Relaxed structures: amorphous Zr67Hf24La9 oxynitride with 23% N

A learned potential made each cell by melting and quenching, and DFT then relaxed it at 0 K.

A cell of the glass, with its volume free (Hf9La3N15O50Zr25), relaxed in r2SCAN+rVV10:
102
Lattice="11.0107 0 0 0 11.0107 0 0 0 11.0107" pbc="T T T"
O 4.594 10.153 0.097
N 4.858 7.607 0.223
O 8.958 3.243 0.283
O 2.163 7.588 0.289
O 7.256 8.998 0.431
O 6.868 0.735 0.458
N 3.6 1.623 0.468
O 10.491 8.62 0.463
O 9.724 0.468 0.601
Zr 7.375 4.464 0.637
Zr 4.313 3.495 0.975
O 1.57 10.018 0.957
Zr 3.414 8.845 1.307
Zr 1.833 0.965 1.422
O 0.625 2.669 1.396
N 3.261 5.263 1.351
N 0.076 5.835 1.357
Hf 6.54 7.385 1.438
Hf 5.132 0.519 1.531
Zr 8.235 10.488 1.492
O 5.953 5.369 2.038
Zr 9.708 2.704 2.089
Hf 1.459 4.418 2.258
O 5.488 2.403 2.355
Zr 0.212 8.952 2.4
O 8.284 4.22 2.522
O 3.679 10.609 2.617
O 2.981 2.926 2.844
N 5.038 8.064 2.753
O 7.978 6.909 2.935
O 9.116 9.367 2.918
O 6.565 10.667 2.851
Hf 9.828 5.893 2.972
O 2.068 8.209 3.031
O 8.837 1.143 3.088
O 0.487 10.931 3.115
Zr 4.044 6.202 3.179
N 10.746 4.049 3.424
O 2.177 5.508 3.824
N 10.637 7.499 4.011
Zr 7.035 4.911 4.12
Hf 4.578 2.741 4.237
Zr 4.812 9.527 4.29
O 4.876 4.79 4.374
Zr 7.283 0.824 4.547
Zr 8.197 8.272 4.65
O 5.191 0.727 4.679
Zr 10.44 0.491 4.759
Hf 1.503 7.131 4.823
N 6.683 2.935 4.893
O 8.916 5.06 4.948
O 3.682 7.436 4.964
O 0.659 2.131 5.053
O 6.9 6.632 5.269
O 8.827 10.418 5.405
O 9.187 2.076 5.538
Zr 10.513 3.883 5.49
N 6.509 9.339 5.45
O 3.576 2.113 5.889
O 3.738 9.985 6.004
O 0.787 5.406 6.167
O 0.537 10.741 6.314
O 1.412 8.185 6.546
Zr 1.803 1.429 6.573
O 8.941 8.136 6.58
O 7.032 0.875 6.656
La 5.126 6.91 6.74
Hf 7.773 2.918 6.805
Zr 4.847 0.652 6.874
O 3.601 4.951 7.255
O 9.434 4.017 7.355
O 6.688 4.574 7.394
Hf 7.734 9.944 7.353
Zr 10.622 8.895 7.517
Hf 2.653 9.388 7.659
Zr 1.666 4.902 7.94
N 2.99 0.373 8.016
N 1.404 2.794 7.989
La 8.385 6.224 8.216
O 6.964 8.199 8.273
N 4.987 2.096 8.378
O 4.173 8.498 8.472
N 9.482 10.264 8.543
Zr 5.002 4.165 8.557
O 8.105 2.192 8.711
O 6.2 10.658 8.67
O 10.227 7.374 8.849
O 1.1 9.324 8.967
O 5.188 6.107 9.122
O 2.034 6.53 9.088
Zr 2.803 1.839 9.479
La 10.358 2.735 9.468
O 0.124 4.901 9.513
Zr 6.531 1.568 9.662
Zr 5.704 8.86 9.795
O 3.301 4.031 9.901
Zr 10.921 10.344 10.295
N 1.123 1.055 10.366
Zr 3.542 6.254 10.448
Zr 0.38 6.796 10.518
N 5.948 3.486 10.571
O 7.674 6.216 10.873

A cell of the glass, with its volume free (Hf9La3N15O50Zr25), relaxed in r2SCAN+rVV10:
102
Lattice="11.0953 0 0 0 11.0953 0 0 0 11.0953" pbc="T T T"
O 9.32 3.521 0.048
N 8.983 10.872 0.038
Hf 5.587 4.975 0.126
Zr 8.112 1.767 0.209
O 10.754 8.2 0.275
Zr 5.066 1.704 0.407
Zr 1.825 0.962 0.51
O 4.123 3.614 0.469
O 6.611 3.205 0.554
Zr 6.975 9.842 0.583
O 7.323 5.973 0.69
O 10.023 5.76 0.797
Hf 2.314 4.144 0.876
Zr 3.706 9.465 1.276
Hf 10.162 9.847 1.349
O 8.384 8.479 1.391
O 3.754 0.501 1.488
N 6.638 0.527 1.587
Zr 0.62 6.851 1.761
N 2.144 8.231 1.809
N 0.615 0.021 1.923
Zr 9.284 4.219 2.026
O 4.914 5.714 1.992
O 2.29 2.516 2.076
O 8.778 2.133 2.219
N 5.679 8.731 2.181
O 1.987 5.345 2.526
O 10.974 3.227 2.582
Zr 6.726 6.691 2.648
O 9.149 10.711 2.935
O 10.75 8.393 3.073
O 10.691 5.667 3.228
Zr 10.643 1.24 3.303
N 8.043 5.028 3.404
O 3.383 10.032 3.419
Zr 7.317 1.074 3.455
O 6.238 2.767 3.685
Zr 1.582 9.145 3.76
La 3.455 1.694 3.914
Zr 3.72 5.829 3.872
Hf 0.922 4.155 4.047
Zr 5.349 9.657 3.988
O 5.33 0.537 4.194
O 7.973 7.722 4.175
N 5.748 5.93 4.351
O 2.965 4.055 4.482
O 2.439 7.342 4.487
Zr 9.28 9.348 4.467
O 0.131 10.522 4.61
O 9.185 1.543 4.732
O 0.777 2.2 4.747
O 7.31 10.298 4.71
Zr 9.349 6.142 4.755
Hf 6.838 4.133 4.959
N 10.728 4.627 5.637
O 5.002 8.596 5.667
O 2.061 9.473 5.851
O 7.819 5.663 6.109
O 3.988 6.119 6.139
Zr 10 2.693 6.243
Zr 6.194 6.888 6.166
N 10.15 7.456 6.195
O 9.345 10.027 6.31
O 8.02 3.046 6.396
O 5.407 3.75 6.461
Hf 3.101 7.94 6.569
Zr 7.078 10.308 6.849
Zr 0.539 10.607 6.752
O 7.241 8.342 7.202
Zr 11.088 5.911 7.338
N 10.865 1.312 7.5
N 5.518 0.244 7.57
O 2.285 0.441 7.724
Hf 4.244 4.72 7.669
O 1.758 6.811 7.665
O 2.663 3.57 7.863
Hf 9.321 8.423 7.858
O 5.572 6.403 8.018
La 6.634 2.4 8.221
O 10.988 3.966 8.302
N 3.717 8.777 8.372
N 10.98 9.558 8.411
O 8.251 10.326 8.458
Zr 1.424 2.196 8.649
Zr 3.92 10.867 8.778
N 9.979 6.666 9.03
Hf 9.847 0.244 9.214
O 8.698 1.906 9.285
O 5.375 4.149 9.274
Zr 5.398 7.935 9.347
La 1.493 8.193 9.757
O 7.42 8.232 9.967
O 0.541 0.726 10.055
O 3.486 1.402 10.051
O 6.35 1.026 10.18
Zr 10.82 4.526 10.242
O 4.569 6.643 10.518
N 1.187 3.108 10.651
O 5.144 9.642 10.659
O 2.519 10.095 10.757
Zr 8.868 7.184 10.921
O 1.32 5.819 11.057

A cell of the glass, with its volume free (Hf8La4N14O47Zr23), relaxed in r2SCAN+rVV10:
96
Lattice="10.9785 0 0 0 10.9785 0 0 0 10.9785" pbc="T T T"
La 5.709 6.846 0.072
Zr 2.708 8.503 0.079
O 1.532 10.3 0.12
N 8.753 3.193 0.521
O 7.801 5.939 0.534
O 1.072 2.821 0.693
O 7.095 0.655 0.807
O 4.484 8.998 0.937
O 10.277 0.932 0.962
Hf 3.132 3.583 1.011
N 3.561 1.531 1.145
O 4.951 4.372 1.05
Hf 0.475 6.383 1.141
Hf 9.791 9.723 1.448
Zr 1.47 0.766 1.529
O 9.959 7.706 1.607
O 2.066 5.293 1.809
Zr 10.113 2.924 1.89
O 1.853 7.897 1.943
O 6.953 7.853 2.223
O 4.532 6.659 2.301
Zr 8.325 6.389 2.447
O 10.278 5.168 2.531
Zr 7.283 0.792 2.816
N 0.213 10.377 2.781
O 5.486 10.696 2.782
Zr 5.18 8.606 2.909
O 8.485 9.988 2.901
Zr 5.357 4.47 3.002
O 2.817 10.83 2.952
O 3.367 3.281 3.124
Zr 4.241 1.334 3.207
O 0.843 2.031 3.221
O 9.079 1.881 3.426
N 6.097 2.407 3.462
N 7.281 4.959 3.487
Zr 2.838 6.362 3.531
Hf 1.736 9.302 3.615
O 3.519 8.291 4.111
O 9.083 7.158 4.28
Hf 10.53 0.467 4.537
O 0.971 7.548 4.513
Zr 1.889 2.961 4.641
O 1.465 4.905 4.594
N 4.277 5.386 4.577
Hf 10.661 5.855 4.786
O 6.108 8.133 4.763
Zr 8.082 8.909 4.813
Zr 7.551 3.508 4.948
O 7.072 10.769 4.893
O 1.167 10.349 5.234
O 3.407 1.739 5.267
N 9.643 9.928 5.64
N 9.434 4.404 5.653
O 0.4 2.052 5.783
Zr 5.455 6.472 5.766
O 8.652 1.722 6.155
O 6.161 2.374 6.286
Zr 0.178 8.689 6.295
N 6.786 4.991 6.356
Zr 6.971 0.541 6.7
N 10.611 6.63 6.708
O 7.857 7.911 6.837
Hf 9.933 2.867 7.035
Zr 8.556 5.924 7.043
O 4.977 10.737 6.971
Hf 4.145 1.738 7.193
N 4.25 7.05 7.326
O 1.991 9.11 7.3
O 4.168 3.759 7.487
Zr 3.918 9.042 7.61
Zr 6.31 3.724 8.058
O 7.996 10.745 8.227
N 8.432 3.95 8.342
O 1.502 5.222 8.339
O 10.57 8.811 8.278
O 2.746 1.256 8.419
Zr 3.615 5.458 8.595
O 5.834 1.749 8.713
N 10.824 2.133 8.792
Zr 0.119 6.737 8.825
Zr 8.312 8.834 8.848
La 1.038 10.833 8.855
O 8.999 6.684 8.998
O 5.633 5.165 9.258
O 3.538 9.635 9.466
O 6.563 8.592 9.641
Zr 0.989 3.599 9.678
O 2.977 3.888 10.019
La 8.696 1.227 10.142
O 3.465 6.831 10.161
Zr 8.799 4.783 10.261
N 10.818 5.2 10.453
O 0.907 7.632 10.472
O 9.24 9.812 10.463
La 5.032 0.207 10.744

A cell of the glass, with its volume free (Hf9La3N15O50Zr25), relaxed in r2SCAN+rVV10:
102
Lattice="10.939 0 0 0 10.939 0 0 0 10.939" pbc="T T T"
N 7.614 3.522 0.009
O 0.109 2.019 0.051
O 6.771 9.229 0.388
O 9.795 8.139 0.498
Zr 2.925 9.223 0.537
O 6.192 0.844 0.63
N 2.045 4.118 0.729
O 0.898 10.45 0.921
O 4.906 3.137 0.97
Hf 7.518 5.336 1.069
N 1.8 7.619 1.102
O 3.566 0.134 1.235
O 9.509 5.551 1.197
Hf 10.075 0.807 1.462
Zr 6.958 2.434 1.798
Zr 8.117 8.667 1.867
La 0.102 4.112 2.034
Hf 3.48 3.972 2.12
O 4.103 5.909 2.117
O 6.894 7.013 2.131
Hf 0.12 8.547 2.056
O 4.311 8.648 2.147
Hf 5.337 10.618 2.252
O 9.577 10.091 2.379
N 8.89 2.109 2.528
Zr 2.178 0.564 2.788
O 0.454 1.608 2.88
O 7 4.291 2.862
Zr 2.582 7.003 2.922
O 3.341 2.201 3.069
O 9.364 7.819 3.202
O 5.922 1.369 3.273
O 1.644 9.507 3.272
N 6.767 9.46 3.295
O 2.072 4.928 3.48
O 0.652 7.123 3.516
Zr 5.547 7.669 3.57
O 4.098 10.597 3.904
Zr 9.619 1.937 4.499
O 3.506 7.812 4.596
O 5.449 5.984 4.762
O 2.235 0.637 4.915
Zr 4.373 1.574 4.883
Hf 6.925 4.685 4.98
Zr 10.076 7.481 5.049
O 0.14 3.289 5.137
O 8.531 6.195 5.317
Zr 2.384 9.542 5.262
Hf 7.056 9.957 5.275
O 2.943 3.054 5.406
O 8.369 3.241 5.505
Hf 1.741 4.698 5.509
O 10.714 0.623 5.631
O 8.25 0.744 5.578
N 5.615 3.186 5.732
N 6.114 8.23 5.761
O 0.346 6.045 5.96
O 0.676 8.7 5.999
O 5.75 0.393 6.148
N 8.771 8.99 6.144
O 3.364 5.478 6.517
Hf 4.505 7.175 6.547
Zr 1.335 1.741 6.552
Zr 6.987 2.048 6.832
O 3.557 1.457 7.047
La 9.817 4.576 7.109
O 7.311 5.212 7.119
N 3.273 8.778 7.136
Zr 9.632 10.674 7.113
Zr 7.62 7.387 7.182
Zr 3.902 3.568 7.3
O 1.62 10.745 7.376
N 1.577 3.663 7.479
Zr 1.217 8.461 8.023
O 9.485 6.805 8.107
O 7.979 0.488 8.155
O 8.191 3.179 8.23
N 5.619 6.644 8.224
Zr 3.571 10.667 8.164
N 10.759 1.633 8.341
N 5.594 2.897 8.547
O 10.599 9.647 8.668
O 7.231 8.838 8.779
Zr 6.673 4.582 9.05
O 5.186 0.176 9.321
O 1.12 6.903 9.268
O 3.436 3.941 9.36
O 2.225 9.61 9.54
N 2.593 1.365 9.626
Zr 1.397 3.284 9.554
Zr 0.783 0.305 9.66
N 10.419 4.385 9.685
Zr 9.255 2.617 9.828
Zr 7.132 10.669 9.861
Zr 6.13 7.572 10.022
Zr 10.059 6.464 10.06
Zr 4.514 2.062 10.216
O 7.941 6.39 10.194
O 4.226 8.154 10.382
La 3.195 6.013 10.45
O 5.712 5.621 10.736
O 8.832 0.62 10.759

A cell of the glass, with its volume free (Hf9La3N15O50Zr25), relaxed in r2SCAN+rVV10:
102
Lattice="11.0422 0 0 0 11.0422 0 0 0 11.0422" pbc="T T T"
O 0.679 9.97 0.047
Zr 1.625 3.793 0.099
O 6.514 9.42 0.078
Zr 6.537 7.36 0.157
O 5.865 5.264 0.44
Hf 9.686 10.739 0.513
N 4.571 7.662 0.69
O 8.369 7.08 1.016
Zr 1.873 0.38 1.055
Zr 4.641 9.64 1.092
Hf 4.003 5.849 1.33
O 8.082 3.384 1.353
O 8.323 0.667 1.535
O 10.996 4.239 1.509
Hf 0.786 8.368 1.563
Zr 9.201 5.318 1.721
O 9.896 9.146 1.712
O 10.982 0.604 1.912
Zr 6.698 1.77 1.928
N 2.594 4.203 1.93
O 2.498 9.534 1.975
O 2.224 6.921 2.232
O 5.361 0.284 2.256
O 10.586 6.724 2.603
O 2.64 1.176 2.833
O 5.427 3.293 2.822
La 9.79 2.291 2.951
Zr 1.109 5.211 3.204
Zr 3.435 2.959 3.32
O 4.678 8.939 3.292
O 4.648 5.992 3.372
N 8.083 5.058 3.474
O 7.471 8.341 3.513
Zr 9.404 8.434 3.551
O 0.737 8.831 3.708
O 7.595 1.651 3.852
Zr 2.781 8.188 3.886
Zr 6.119 4.841 4.07
Zr 4.492 10.938 4.075
N 10.634 4.3 4.257
O 9.398 10.199 4.562
N 2.417 3.956 4.836
O 4.376 1.725 4.861
O 1.755 6.585 4.876
Zr 6.018 8.287 4.88
O 10.517 1.703 5.105
O 2.951 9.99 5.061
Hf 9.089 5.428 5.246
La 0.693 10.788 5.169
Zr 7.846 0.252 5.317
O 9.763 7.307 5.3
N 6.028 10.381 5.261
O 6.845 6.484 5.443
O 4.059 7.613 5.53
Zr 0.521 3.298 5.868
N 5.358 4.156 5.931
Zr 3.391 5.629 6.062
O 1.806 1.724 6.449
Hf 0.395 7.181 6.519
O 7.958 1.853 6.612
Zr 3.766 2.4 6.595
O 10.814 5.141 6.679
O 0.808 9.131 6.901
N 8.201 4.968 7.078
O 6.216 8.452 7.112
Hf 6.853 3.394 7.246
O 8.461 10.492 7.347
O 2.088 6.509 7.431
O 2.964 4.074 7.499
Zr 6.583 6.472 7.588
La 3.905 9.271 7.556
O 4.575 6.233 7.842
N 10.804 2.708 7.917
O 3.261 0.655 8.062
O 5.227 2.436 8.074
Zr 9.244 1.216 8.212
Zr 9.851 4.457 8.497
N 10.659 7.202 8.461
O 0.091 0.184 8.557
Zr 1.491 1.714 8.691
O 5.607 10.568 8.773
O 6.26 4.65 8.914
O 8.257 2.947 8.957
Zr 0.35 9.266 9.009
Zr 7.383 9.677 8.952
Zr 4.183 4.435 9.141
O 2.217 8.524 9.219
N 7.417 7.504 9.296
Hf 1.615 6.534 9.442
O 0.628 4.731 9.601
Zr 4.615 1.152 9.746
O 8.504 0.381 9.864
N 3.121 2.752 9.869
O 9.483 9.209 10.006
Hf 9.396 7.138 10.107
N 8.984 5.112 10.411
N 3.02 5.458 10.504
Hf 7.308 3.882 10.577
O 0.918 1.8 10.773
O 6.047 2.194 10.956
O 0.357 7.243 10.972
N 3.589 10.989 10.996

A cell of the glass, with its volume free (Hf9La3N15O50Zr25), relaxed in r2SCAN+rVV10:
102
Lattice="10.9834 0 0 0 10.9834 0 0 0 10.9834" pbc="T T T"
O 1.49 4.84 0.001
O 4.004 10.304 0.109
O 4.458 4.805 0.29
O 8.532 7.51 0.425
Hf 5.115 2.861 0.496
O 6.977 4.212 0.515
O 9.692 5.101 0.537
O 5.514 7.289 0.508
Zr 2.528 0.849 0.59
O 9.083 2.527 0.594
O 0.966 2.183 0.716
O 2.881 8.094 1.09
N 6.633 1.611 1.334
Hf 0.308 3.98 1.467
O 6.599 9.587 1.462
La 10.516 0.395 1.601
Zr 4.691 8.91 1.72
O 3.624 2.011 1.858
Hf 0.929 8.012 1.891
Zr 5.386 5.609 2.055
O 1.631 10.379 2.083
Zr 7.942 3.412 2.214
O 0.247 6.153 2.161
Zr 9.121 6.666 2.162
N 5.442 3.61 2.635
N 10.07 8.738 2.611
O 7.441 5.411 2.749
O 8.735 0.696 2.932
O 1.484 3.686 3.03
O 9.816 3.794 2.954
O 3.503 5.507 3.07
O 5.125 7.451 3.103
Zr 7.945 9.733 3.208
O 7.635 7.805 3.277
Zr 6.028 1.554 3.364
Hf 3.46 3.429 3.407
O 3.762 9.57 3.543
N 1.517 8.093 3.957
O 0.238 0.602 4.099
Hf 3.417 7.268 4.23
Zr 1.769 10.247 4.169
N 6.411 10.666 4.211
O 7.572 2.566 4.281
O 9.414 6.462 4.275
N 4.284 1.572 4.513
Hf 10.364 8.294 4.723
Zr 7.193 6.516 4.843
Zr 9.345 1.12 4.895
La 0.043 4.667 4.874
O 5.345 5.576 5.03
N 9.052 9.856 5.113
Zr 4.761 10.467 5.266
O 2.745 3.748 5.382
O 2.654 6.215 5.85
O 2.71 0.126 5.884
O 3.907 8.482 5.916
O 0.811 9.457 5.991
N 10.084 2.814 6.061
O 10.82 6.876 6.198
Zr 3.283 2.114 6.313
N 6.99 7.999 6.29
O 7.898 5.367 6.395
O 8.178 0.929 6.615
Zr 4.185 5.051 6.598
La 7.296 3.081 6.816
Hf 7.797 9.871 6.828
O 4.918 3.116 6.93
Zr 1.465 7.493 6.967
N 5.663 10.475 7.233
O 5.218 6.406 7.57
Zr 1.581 10.747 7.621
Zr 4.853 8.551 7.71
N 1.739 1.968 7.813
Zr 7.718 6.792 7.936
Zr 10.514 2.243 7.951
O 10.548 0.171 8.246
O 1.245 6.177 8.414
O 1.01 8.89 8.445
N 8.657 8.802 8.488
N 3.354 10.084 8.494
O 3.551 4.682 8.658
O 8.572 2.592 8.916
O 9.306 5.88 8.99
O 6.815 5.165 9.088
O 0.066 3.732 9.2
O 3.596 7.551 9.181
O 6.269 7.816 9.166
Hf 4.816 0.381 9.28
Zr 2.173 3.466 9.482
Hf 10.275 9.52 9.519
O 6.067 2.109 9.702
Zr 4.958 6.061 9.7
O 6.545 10.584 9.896
Zr 0.116 6.087 10.001
N 3.535 1.955 10.144
Zr 8.449 4.309 10.069
Zr 2.402 8.906 10.157
O 1.2 10.684 10.375
Zr 7.687 1.222 10.609
Zr 7.275 8.771 10.668
N 0.409 8.038 10.754
O 9.017 10.47 10.875
